Relaxed structures from a DFT study of interstitial Cl at the basal ⟨a⟩ edge dislocation in Ru (P63/mmc)

They can include metastable forms and reference structures, such as a clean host or a free molecule. Learned potentials proposed many of the starting structures, and made any amorphous part.

The defect in the perfect supercell (ClRu256), relaxed in PBEsol with the first 20 atoms held:
257
Lattice="21.528 0 0 10.764 16.9908 0 0 0 9.3219" pbc="T T T"
Ru 12.11 2.124 0.775
Ru 12.11 6.372 0.775
Ru 22.874 14.867 0.775
Ru 21.528 12.743 1.555
Ru 24.219 12.743 1.555
Ru 10.764 6.372 3.106
Ru 13.455 6.372 3.106
Ru 12.11 0 3.886
Ru 12.11 4.248 3.886
Ru 22.874 12.743 3.886
Ru 12.11 2.124 5.436
Ru 12.11 6.372 5.436
Ru 22.874 14.867 5.436
Ru 21.528 12.743 6.216
Ru 24.219 12.743 6.216
Ru 10.764 6.372 7.767
Ru 13.455 6.372 7.767
Ru 12.11 0 8.547
Ru 12.11 4.248 8.547
Ru 22.874 12.743 8.547
Ru 22.875 2.23 0.633
Ru 6.757 2.133 0.778
Ru 9.433 2.127 0.775
Ru 14.787 2.127 0.775
Ru 17.463 2.131 0.779
Ru 4.097 2.154 0.755
Ru 20.124 2.153 0.756
Ru 4.047 6.385 0.776
Ru 6.734 6.377 0.777
Ru 9.422 6.373 0.777
Ru 14.797 6.373 0.777
Ru 17.486 6.377 0.777
Ru 20.172 6.385 0.775
Ru 22.874 6.384 0.776
Ru 6.724 10.616 0.776
Ru 9.416 10.613 0.779
Ru 12.11 10.615 0.781
Ru 14.803 10.611 0.778
Ru 17.496 10.616 0.776
Ru 20.184 10.624 0.776
Ru 22.874 10.625 0.776
Ru 25.562 10.623 0.776
Ru 12.111 14.844 0.776
Ru 14.855 14.787 0.76
Ru 30.89 14.785 0.76
Ru 17.519 14.856 0.774
Ru 20.194 14.866 0.774
Ru 25.552 14.864 0.774
Ru 28.228 14.856 0.774
Ru 13.735 16.878 1.419
Ru 32.015 16.875 1.416
Ru 5.457 0.003 1.553
Ru 8.108 -0.001 1.554
Ru 10.773 0 1.556
Ru 13.448 0.001 1.555
Ru 18.767 0 1.553
Ru 10.769 4.25 1.557
Ru 13.451 4.25 1.557
Ru 5.402 4.264 1.558
Ru 8.086 4.253 1.558
Ru 16.134 4.252 1.557
Ru 18.819 4.263 1.558
Ru 21.51 4.286 1.551
Ru 24.239 4.286 1.551
Ru 8.075 8.495 1.558
Ru 10.765 8.491 1.557
Ru 13.456 8.491 1.557
Ru 16.146 8.495 1.558
Ru 18.837 8.501 1.556
Ru 21.529 8.502 1.558
Ru 24.22 8.501 1.558
Ru 26.911 8.501 1.556
Ru 10.761 12.738 1.56
Ru 13.46 12.737 1.559
Ru 16.168 12.724 1.565
Ru 18.846 12.74 1.556
Ru 26.902 12.738 1.556
Ru 29.579 12.724 1.566
Ru 26.877 16.989 1.553
Cl 1.346 0.849 2.325
Ru 5.402 2.133 3.115
Ru 8.096 2.129 3.105
Ru 10.769 2.124 3.106
Ru 13.449 2.126 3.106
Ru 16.124 2.127 3.105
Ru 18.815 2.131 3.117
Ru 5.394 6.386 3.105
Ru 8.078 6.376 3.108
Ru 16.141 6.375 3.108
Ru 18.826 6.385 3.105
Ru 21.524 6.383 3.111
Ru 24.223 6.383 3.109
Ru 8.073 10.612 3.112
Ru 10.764 10.616 3.108
Ru 13.454 10.616 3.108
Ru 16.146 10.613 3.112
Ru 18.838 10.62 3.107
Ru 21.528 10.624 3.107
Ru 24.218 10.625 3.107
Ru 26.908 10.62 3.108
Ru 10.748 14.842 3.121
Ru 13.472 14.841 3.12
Ru 16.168 14.855 3.11
Ru 18.851 14.866 3.105
Ru 21.533 14.865 3.105
Ru 24.215 14.865 3.104
Ru 26.896 14.865 3.104
Ru 29.578 14.853 3.111
Ru 2.829 2.214 3.186
Ru 21.39 2.211 3.185
Ru 6.753 0.002 3.882
Ru 9.433 0.001 3.886
Ru 14.789 0 3.887
Ru 17.468 0 3.882
Ru 14.793 4.25 3.888
Ru 4.071 4.308 3.901
Ru 6.744 4.256 3.887
Ru 9.428 4.252 3.887
Ru 17.477 4.255 3.887
Ru 20.152 4.306 3.899
Ru 22.874 4.282 3.903
Ru 6.729 8.498 3.889
Ru 9.421 8.492 3.889
Ru 12.11 8.491 3.889
Ru 14.799 8.492 3.889
Ru 17.49 8.498 3.889
Ru 20.181 8.506 3.888
Ru 22.874 8.502 3.886
Ru 25.566 8.505 3.888
Ru 9.412 12.741 3.89
Ru 12.11 12.739 3.892
Ru 14.808 12.741 3.891
Ru 17.5 12.739 3.888
Ru 20.187 12.745 3.886
Ru 25.562 12.745 3.887
Ru 28.248 12.738 3.888
Ru 14.856 16.971 3.913
Ru 30.893 16.968 3.913
Ru 12.111 16.88 4.19
Ru 4.064 2.133 5.435
Ru 6.749 2.13 5.436
Ru 9.428 2.126 5.436
Ru 14.791 2.125 5.437
Ru 17.47 2.129 5.437
Ru 20.157 2.133 5.435
Ru 6.734 6.377 5.439
Ru 9.421 6.372 5.438
Ru 14.798 6.371 5.438
Ru 17.485 6.376 5.439
Ru 20.177 6.387 5.443
Ru 22.873 6.388 5.444
Ru 25.57 6.388 5.444
Ru 6.725 10.618 5.438
Ru 9.415 10.611 5.437
Ru 12.11 10.61 5.438
Ru 14.804 10.611 5.437
Ru 17.494 10.619 5.438
Ru 20.183 10.624 5.437
Ru 22.874 10.629 5.437
Ru 25.564 10.623 5.437
Ru 14.816 14.854 5.447
Ru 17.506 14.865 5.433
Ru 20.19 14.868 5.435
Ru 25.557 14.866 5.435
Ru 28.242 14.863 5.433
Ru 30.93 14.853 5.448
Ru 22.873 2.154 5.49
Ru 12.11 14.79 5.496
Ru 5.413 0 6.211
Ru 8.091 0.002 6.216
Ru 10.771 0 6.216
Ru 13.451 0 6.216
Ru 16.13 -0.001 6.216
Ru 18.81 -0.001 6.21
Ru 13.451 4.25 6.217
Ru 2.703 4.267 6.22
Ru 5.396 4.256 6.221
Ru 8.083 4.25 6.218
Ru 10.769 4.25 6.218
Ru 16.138 4.25 6.218
Ru 18.824 4.256 6.219
Ru 21.517 4.268 6.221
Ru 5.385 8.501 6.219
Ru 8.075 8.494 6.218
Ru 10.765 8.492 6.219
Ru 13.456 8.492 6.219
Ru 16.146 8.494 6.218
Ru 18.835 8.501 6.219
Ru 21.53 8.506 6.217
Ru 24.219 8.506 6.217
Ru 10.751 12.724 6.228
Ru 13.469 12.724 6.229
Ru 16.157 12.737 6.217
Ru 18.844 12.742 6.217
Ru 26.904 12.741 6.218
Ru 29.592 12.736 6.217
Ru 2.726 0.004 6.263
Ru 21.495 0.004 6.263
Ru 2.703 2.136 7.776
Ru 5.406 2.133 7.766
Ru 8.087 2.128 7.767
Ru 10.769 2.126 7.766
Ru 13.45 2.125 7.766
Ru 16.132 2.127 7.766
Ru 18.814 2.132 7.766
Ru 21.517 2.135 7.777
Ru 5.389 6.38 7.769
Ru 8.078 6.374 7.768
Ru 16.142 6.373 7.768
Ru 18.829 6.378 7.769
Ru 21.52 6.389 7.765
Ru 24.228 6.389 7.765
Ru 8.069 10.613 7.768
Ru 10.766 10.608 7.772
Ru 13.452 10.608 7.772
Ru 16.15 10.613 7.767
Ru 18.839 10.62 7.768
Ru 21.528 10.624 7.767
Ru 24.219 10.624 7.767
Ru 26.907 10.62 7.768
Ru 10.75 14.846 7.781
Ru 13.469 14.846 7.781
Ru 16.169 14.856 7.762
Ru 18.85 14.865 7.764
Ru 21.533 14.866 7.766
Ru 24.215 14.865 7.765
Ru 26.897 14.865 7.765
Ru 29.577 14.856 7.762
Ru 6.757 -0.001 8.544
Ru 9.433 0.001 8.545
Ru 14.788 0 8.546
Ru 17.463 -0.001 8.544
Ru 14.795 4.25 8.548
Ru 4.051 4.266 8.544
Ru 6.74 4.255 8.55
Ru 9.426 4.251 8.548
Ru 17.48 4.254 8.55
Ru 20.17 4.265 8.544
Ru 22.874 4.314 8.516
Ru 6.729 8.496 8.549
Ru 12.11 8.487 8.55
Ru 14.802 8.491 8.549
Ru 17.491 8.496 8.549
Ru 20.181 8.504 8.549
Ru 22.874 8.508 8.55
Ru 25.567 8.504 8.55
Ru 9.41 12.721 8.538
Ru 14.81 12.722 8.538
Ru 17.502 12.737 8.546
Ru 20.188 12.743 8.547
Ru 25.561 12.743 8.547
Ru 28.246 12.736 8.546
Ru 12.111 16.971 8.526
Ru 14.857 16.989 8.53
Ru 30.89 16.989 8.531
Ru 9.42 8.492 8.55
Ru 12.11 12.737 8.554

The defect in the perfect supercell (ClRu256), relaxed in PBEsol with the first 20 atoms held:
257
Lattice="21.528 0 0 10.764 16.9908 0 0 0 9.3219" pbc="T T T"
Ru 12.11 2.124 0.775
Ru 22.874 10.619 0.775
Ru 22.874 14.867 0.775
Ru 10.764 4.248 1.555
Ru 13.455 4.248 1.555
Ru 21.528 10.619 3.106
Ru 24.219 10.619 3.106
Ru 12.11 0 3.886
Ru 12.11 4.248 3.886
Ru 22.874 12.743 3.886
Ru 12.11 2.124 5.436
Ru 22.874 10.619 5.436
Ru 22.874 14.867 5.436
Ru 10.764 4.248 6.216
Ru 13.455 4.248 6.216
Ru 21.528 10.619 7.767
Ru 24.219 10.619 7.767
Ru 12.11 0 8.547
Ru 12.11 4.248 8.547
Ru 22.874 12.743 8.547
Ru 12.108 14.752 0.473
Ru 6.742 2.131 0.775
Ru 9.426 2.126 0.773
Ru 14.792 2.126 0.774
Ru 17.476 2.13 0.776
Ru 4.069 2.184 0.762
Ru 20.15 2.183 0.761
Ru 22.873 2.156 0.761
Ru 6.729 6.373 0.774
Ru 9.42 6.368 0.775
Ru 12.109 6.368 0.774
Ru 14.8 6.367 0.775
Ru 17.489 6.374 0.773
Ru 20.181 6.38 0.775
Ru 22.873 6.378 0.776
Ru 25.565 6.38 0.775
Ru 9.412 10.616 0.771
Ru 12.11 10.613 0.771
Ru 14.807 10.617 0.772
Ru 17.5 10.614 0.774
Ru 20.186 10.62 0.774
Ru 25.561 10.62 0.775
Ru 28.247 10.613 0.774
Ru 14.853 14.845 0.751
Ru 30.892 14.844 0.75
Ru 17.515 14.867 0.78
Ru 20.194 14.867 0.775
Ru 25.552 14.866 0.775
Ru 28.232 14.866 0.78
Ru 5.404 0.007 1.548
Ru 18.816 0.007 1.546
Ru 2.832 0.089 1.479
Ru 21.388 0.09 1.478
Ru 16.147 8.488 1.55
Ru 10.749 12.715 1.542
Ru 13.472 12.718 1.541
Ru 8.096 0.004 1.558
Ru 10.769 0.001 1.556
Ru 13.45 0.001 1.555
Ru 16.124 0.002 1.557
Ru 2.695 4.257 1.553
Ru 5.395 4.26 1.557
Ru 8.079 4.25 1.554
Ru 16.142 4.25 1.554
Ru 18.826 4.26 1.557
Ru 21.524 4.257 1.554
Ru 5.381 8.495 1.555
Ru 8.074 8.488 1.55
Ru 10.765 8.492 1.554
Ru 13.456 8.491 1.553
Ru 18.839 8.495 1.555
Ru 21.528 8.5 1.556
Ru 24.219 8.5 1.556
Ru 16.168 12.729 1.551
Ru 18.852 12.74 1.557
Ru 21.533 12.741 1.557
Ru 24.215 12.741 1.557
Ru 26.897 12.739 1.557
Ru 29.58 12.728 1.551
Cl 12.108 15.719 2.335
Ru 5.4 2.139 3.105
Ru 8.084 2.129 3.105
Ru 10.768 2.126 3.104
Ru 13.451 2.126 3.105
Ru 16.134 2.128 3.104
Ru 18.819 2.139 3.106
Ru 2.709 2.161 3.113
Ru 21.509 2.16 3.113
Ru 5.382 6.376 3.107
Ru 8.073 6.37 3.104
Ru 10.763 6.367 3.104
Ru 13.455 6.366 3.104
Ru 16.145 6.37 3.104
Ru 18.837 6.377 3.107
Ru 21.528 6.377 3.106
Ru 24.219 6.376 3.105
Ru 8.05 10.599 3.097
Ru 10.76 10.612 3.103
Ru 13.459 10.613 3.102
Ru 16.167 10.6 3.097
Ru 18.845 10.615 3.106
Ru 26.901 10.615 3.106
Ru 16.217 14.866 3.11
Ru 18.87 14.866 3.108
Ru 21.536 14.867 3.106
Ru 24.212 14.867 3.106
Ru 26.876 14.864 3.108
Ru 29.53 14.866 3.108
Ru 10.488 14.749 3.244
Ru 13.73 14.754 3.245
Ru 4.099 0.029 3.907
Ru 6.757 0.008 3.883
Ru 9.433 0.003 3.886
Ru 14.788 0.002 3.886
Ru 17.464 0.007 3.884
Ru 20.125 0.027 3.906
Ru 9.423 4.248 3.885
Ru 14.798 4.248 3.885
Ru 4.047 4.26 3.889
Ru 6.733 4.252 3.886
Ru 17.486 4.252 3.885
Ru 20.173 4.26 3.888
Ru 22.874 4.258 3.888
Ru 6.724 8.491 3.886
Ru 9.417 8.486 3.883
Ru 12.11 8.49 3.88
Ru 14.803 8.487 3.883
Ru 17.496 8.491 3.887
Ru 20.184 8.5 3.884
Ru 22.874 8.499 3.886
Ru 25.563 8.499 3.885
Ru 9.363 12.659 3.903
Ru 12.11 12.719 3.887
Ru 14.855 12.662 3.902
Ru 17.519 12.731 3.888
Ru 20.195 12.74 3.888
Ru 25.553 12.74 3.888
Ru 28.229 12.731 3.889
Ru 1.349 0.102 4.031
Ru 4.049 2.14 5.441
Ru 6.739 2.13 5.434
Ru 9.424 2.126 5.436
Ru 14.794 2.125 5.436
Ru 17.48 2.129 5.434
Ru 20.169 2.139 5.442
Ru 6.729 6.371 5.437
Ru 9.418 6.368 5.435
Ru 12.11 6.364 5.435
Ru 14.801 6.367 5.435
Ru 17.491 6.371 5.436
Ru 20.18 6.379 5.435
Ru 22.873 6.383 5.436
Ru 25.566 6.38 5.436
Ru 9.409 10.595 5.446
Ru 12.109 10.612 5.43
Ru 14.81 10.596 5.446
Ru 17.501 10.612 5.438
Ru 20.187 10.618 5.437
Ru 25.561 10.617 5.437
Ru 28.246 10.611 5.437
Ru 17.52 14.865 5.44
Ru 20.195 14.867 5.438
Ru 25.551 14.867 5.439
Ru 28.227 14.864 5.44
Ru 22.874 2.188 5.469
Ru 12.109 14.844 5.46
Ru 14.856 14.864 5.454
Ru 30.891 14.865 5.453
Ru 2.704 0.01 6.21
Ru 5.406 0.008 6.218
Ru 8.086 0.003 6.218
Ru 10.77 0.001 6.218
Ru 13.45 0.001 6.218
Ru 16.134 0.003 6.218
Ru 18.814 0.007 6.217
Ru 21.517 0.011 6.21
Ru 8.078 4.249 6.216
Ru 16.142 4.249 6.216
Ru 2.7 4.263 6.22
Ru 5.388 4.254 6.215
Ru 18.831 4.254 6.215
Ru 21.52 4.264 6.219
Ru 5.38 8.494 6.217
Ru 8.069 8.489 6.217
Ru 10.767 8.483 6.212
Ru 13.453 8.483 6.212
Ru 16.151 8.488 6.217
Ru 18.84 8.495 6.216
Ru 21.529 8.499 6.217
Ru 24.219 8.499 6.217
Ru 10.75 12.721 6.204
Ru 13.47 12.72 6.204
Ru 16.17 12.731 6.222
Ru 18.85 12.74 6.219
Ru 21.534 12.742 6.218
Ru 24.216 12.741 6.218
Ru 26.898 12.74 6.219
Ru 29.579 12.73 6.222
Ru 10.731 14.868 7.721
Ru 13.488 14.867 7.722
Ru 2.702 2.141 7.765
Ru 5.395 2.132 7.764
Ru 8.081 2.126 7.766
Ru 10.767 2.126 7.767
Ru 13.451 2.125 7.766
Ru 16.137 2.126 7.766
Ru 18.824 2.131 7.764
Ru 21.517 2.142 7.765
Ru 5.384 6.376 7.766
Ru 8.073 6.37 7.766
Ru 10.764 6.367 7.765
Ru 13.455 6.367 7.765
Ru 16.145 6.37 7.766
Ru 18.834 6.376 7.766
Ru 21.529 6.381 7.768
Ru 24.218 6.381 7.767
Ru 8.063 10.611 7.767
Ru 10.75 10.598 7.756
Ru 13.469 10.598 7.756
Ru 16.156 10.612 7.767
Ru 18.843 10.617 7.767
Ru 26.904 10.617 7.766
Ru 16.174 14.866 7.774
Ru 18.853 14.867 7.768
Ru 21.533 14.867 7.767
Ru 24.214 14.867 7.767
Ru 26.894 14.866 7.768
Ru 29.572 14.865 7.773
Ru 1.346 0.028 8.496
Ru 4.064 0.007 8.549
Ru 6.749 0.004 8.547
Ru 9.428 0.001 8.546
Ru 14.792 0.001 8.547
Ru 17.471 0.004 8.548
Ru 20.157 0.006 8.549
Ru 9.421 4.248 8.546
Ru 14.798 4.248 8.546
Ru 4.043 4.263 8.541
Ru 6.734 4.252 8.546
Ru 17.486 4.251 8.546
Ru 20.177 4.263 8.54
Ru 22.874 4.262 8.542
Ru 6.725 8.493 8.546
Ru 9.416 8.485 8.547
Ru 12.11 8.485 8.545
Ru 14.804 8.486 8.548
Ru 17.494 8.494 8.546
Ru 20.183 8.498 8.547
Ru 22.873 8.504 8.547
Ru 25.565 8.498 8.547
Ru 9.403 12.728 8.537
Ru 12.109 12.663 8.488
Ru 14.817 12.728 8.536
Ru 20.19 12.743 8.548
Ru 25.558 12.742 8.548
Ru 17.506 12.739 8.551
Ru 28.243 12.738 8.551

The defect in the perfect supercell (ClRu256), relaxed in PBEsol with the first 16 atoms held:
257
Lattice="21.528 0 0 10.764 16.9908 0 0 0 9.3219" pbc="T T T"
Ru 20.183 10.619 0.775
Ru 22.874 10.619 0.775
Ru 10.764 0 1.555
Ru 10.764 4.248 1.555
Ru 21.528 12.743 1.555
Ru 10.764 2.124 3.106
Ru 21.528 10.619 3.106
Ru 21.528 14.867 3.106
Ru 20.183 10.619 5.436
Ru 22.874 10.619 5.436
Ru 10.764 0 6.216
Ru 10.764 4.248 6.216
Ru 21.528 12.743 6.216
Ru 10.764 2.124 7.767
Ru 21.528 10.619 7.767
Ru 21.528 14.867 7.767
Ru 1.405 2.196 0.747
Ru 20.122 2.196 0.747
Ru 4.049 2.138 0.78
Ru 6.738 2.117 0.775
Ru 9.421 2.119 0.776
Ru 12.106 2.119 0.777
Ru 14.789 2.118 0.776
Ru 17.478 2.14 0.781
Ru 4.042 6.378 0.774
Ru 6.725 6.363 0.774
Ru 9.417 6.355 0.775
Ru 12.111 6.354 0.775
Ru 14.801 6.362 0.774
Ru 17.485 6.379 0.772
Ru 20.184 6.385 0.775
Ru 22.872 6.385 0.775
Ru 6.721 10.6 0.776
Ru 9.394 10.567 0.762
Ru 12.132 10.568 0.762
Ru 14.806 10.599 0.777
Ru 17.494 10.616 0.775
Ru 25.561 10.616 0.776
Ru 9.424 14.83 0.76
Ru 12.105 14.83 0.76
Ru 14.798 14.855 0.784
Ru 17.494 14.861 0.776
Ru 20.184 14.864 0.775
Ru 22.871 14.864 0.776
Ru 25.56 14.862 0.777
Ru 28.257 14.855 0.785
Ru 21.527 0.189 1.208
Ru 10.764 12.597 1.439
Ru 2.696 0.005 1.556
Ru 18.833 0.006 1.556
Ru 8.075 4.24 1.555
Ru 13.453 4.24 1.555
Ru 5.392 4.251 1.556
Ru 16.137 4.251 1.556
Ru 18.823 4.288 1.552
Ru 21.529 4.252 1.553
Ru 24.233 4.287 1.551
Ru 5.379 8.489 1.557
Ru 8.069 8.463 1.555
Ru 10.764 8.472 1.552
Ru 13.459 8.464 1.555
Ru 16.149 8.489 1.557
Ru 18.837 8.499 1.556
Ru 21.528 8.501 1.556
Ru 24.22 8.499 1.556
Ru 8.07 12.713 1.552
Ru 13.458 12.712 1.553
Ru 16.15 12.734 1.556
Ru 18.839 12.741 1.556
Ru 24.217 12.74 1.557
Ru 26.907 12.733 1.556
Ru 16.156 16.985 1.562
Ru 18.844 16.985 1.557
Ru 24.212 16.985 1.558
Ru 26.9 16.985 1.563
Ru 5.411 2.131 3.104
Ru 8.085 2.121 3.106
Ru 13.441 2.121 3.107
Ru 16.116 2.131 3.104
Ru 21.529 2.144 3.107
Ru 2.754 2.194 3.077
Ru 18.774 2.193 3.078
Ru 5.383 6.37 3.106
Ru 8.071 6.356 3.107
Ru 10.764 6.356 3.107
Ru 13.456 6.356 3.107
Ru 16.143 6.37 3.106
Ru 18.836 6.382 3.112
Ru 21.528 6.384 3.107
Ru 24.219 6.381 3.111
Ru 8.045 10.57 3.094
Ru 10.764 10.579 3.106
Ru 13.481 10.571 3.095
Ru 16.154 10.609 3.106
Ru 18.842 10.617 3.107
Ru 24.214 10.617 3.106
Ru 26.901 10.609 3.106
Ru 10.761 14.336 3.107
Ru 13.469 14.83 3.115
Ru 29.587 14.828 3.116
Ru 16.159 14.854 3.108
Ru 18.845 14.862 3.107
Ru 24.21 14.861 3.106
Ru 26.897 14.853 3.107
Cl 10.768 16.377 3.106
Ru 6.734 4.244 3.889
Ru 9.42 4.241 3.887
Ru 12.107 4.242 3.887
Ru 14.794 4.244 3.887
Ru 4.056 4.263 3.891
Ru 17.474 4.263 3.89
Ru 20.179 4.251 3.887
Ru 22.878 4.25 3.888
Ru 6.721 8.476 3.89
Ru 9.414 8.473 3.888
Ru 12.114 8.473 3.888
Ru 14.808 8.477 3.889
Ru 17.493 8.495 3.887
Ru 20.184 8.501 3.886
Ru 22.872 8.499 3.886
Ru 25.563 8.495 3.887
Ru 9.317 12.596 3.941
Ru 12.211 12.599 3.942
Ru 14.818 12.724 3.883
Ru 17.505 12.736 3.886
Ru 20.188 12.742 3.885
Ru 22.87 12.741 3.886
Ru 25.551 12.736 3.887
Ru 28.238 12.724 3.884
Ru 14.882 16.983 3.865
Ru 17.522 16.986 3.887
Ru 20.19 16.985 3.885
Ru 22.867 16.985 3.886
Ru 25.535 16.985 3.887
Ru 28.176 16.983 3.864
Ru 19.879 0.181 4.048
Ru 1.652 0.184 4.051
Ru 4.059 2.139 5.438
Ru 6.735 2.119 5.438
Ru 9.422 2.12 5.436
Ru 12.105 2.119 5.436
Ru 14.791 2.119 5.438
Ru 17.467 2.138 5.438
Ru 6.726 6.361 5.438
Ru 9.415 6.355 5.437
Ru 12.112 6.355 5.437
Ru 14.801 6.361 5.438
Ru 17.488 6.38 5.437
Ru 20.178 6.385 5.435
Ru 22.877 6.385 5.434
Ru 25.568 6.38 5.438
Ru 6.719 10.604 5.437
Ru 14.808 10.604 5.436
Ru 17.493 10.618 5.437
Ru 25.563 10.617 5.437
Ru 9.399 14.828 5.434
Ru 12.128 14.829 5.433
Ru 14.811 14.857 5.434
Ru 17.5 14.86 5.437
Ru 20.184 14.864 5.437
Ru 22.872 14.864 5.438
Ru 25.554 14.861 5.439
Ru 28.245 14.858 5.435
Ru 20.174 2.193 5.497
Ru 22.881 2.194 5.498
Ru 9.415 10.569 5.464
Ru 12.112 10.568 5.463
Ru 21.528 0.007 6.194
Ru 5.39 4.247 6.219
Ru 8.076 4.238 6.218
Ru 13.453 4.238 6.218
Ru 16.139 4.248 6.219
Ru 2.707 4.268 6.223
Ru 18.821 4.267 6.223
Ru 21.529 4.289 6.222
Ru 5.38 8.491 6.219
Ru 8.065 8.472 6.22
Ru 10.764 8.46 6.22
Ru 13.463 8.472 6.22
Ru 16.148 8.492 6.219
Ru 18.836 8.502 6.217
Ru 21.529 8.503 6.217
Ru 24.219 8.501 6.217
Ru 8.061 12.721 6.221
Ru 10.763 12.715 6.213
Ru 13.467 12.722 6.222
Ru 16.151 12.74 6.219
Ru 18.841 12.739 6.219
Ru 24.216 12.739 6.219
Ru 26.905 12.74 6.219
Ru 16.167 16.984 6.224
Ru 18.846 16.987 6.22
Ru 24.211 16.987 6.22
Ru 26.89 16.984 6.223
Ru 13.495 16.985 6.266
Ru 29.564 16.986 6.265
Ru 2.718 2.144 7.769
Ru 5.395 2.12 7.766
Ru 8.079 2.118 7.768
Ru 13.448 2.117 7.767
Ru 16.133 2.119 7.766
Ru 18.81 2.144 7.769
Ru 21.528 2.15 7.761
Ru 5.384 6.369 7.767
Ru 8.07 6.357 7.768
Ru 10.764 6.351 7.769
Ru 13.457 6.357 7.769
Ru 16.144 6.37 7.767
Ru 18.831 6.383 7.767
Ru 21.529 6.392 7.769
Ru 24.222 6.383 7.768
Ru 8.065 10.598 7.767
Ru 10.764 10.59 7.767
Ru 13.463 10.598 7.767
Ru 16.149 10.614 7.767
Ru 18.838 10.621 7.768
Ru 24.217 10.621 7.768
Ru 26.907 10.614 7.766
Ru 13.464 14.848 7.767
Ru 29.59 14.848 7.767
Ru 10.764 14.858 7.754
Ru 16.154 14.86 7.773
Ru 18.841 14.863 7.768
Ru 24.213 14.863 7.768
Ru 26.902 14.861 7.772
Ru 6.731 4.239 8.549
Ru 9.418 4.237 8.547
Ru 12.109 4.237 8.547
Ru 14.797 4.238 8.548
Ru 4.046 4.257 8.548
Ru 17.482 4.256 8.547
Ru 20.177 4.274 8.537
Ru 22.879 4.273 8.537
Ru 6.724 8.483 8.547
Ru 9.416 8.466 8.543
Ru 12.112 8.466 8.542
Ru 14.804 8.483 8.547
Ru 17.492 8.499 8.547
Ru 20.182 8.504 8.547
Ru 22.875 8.504 8.548
Ru 25.565 8.498 8.547
Ru 9.409 12.719 8.537
Ru 12.119 12.72 8.536
Ru 17.497 12.739 8.547
Ru 20.185 12.741 8.547
Ru 22.873 12.741 8.547
Ru 25.56 12.739 8.547
Ru 12.174 16.984 8.498
Ru 17.507 16.986 8.546
Ru 20.187 16.987 8.548
Ru 22.87 16.987 8.547
Ru 25.551 16.986 8.546
Ru 30.882 16.983 8.498
Ru 14.81 12.731 8.557
Ru 28.247 12.732 8.557
Ru 14.819 16.986 8.565
Ru 28.238 16.985 8.564
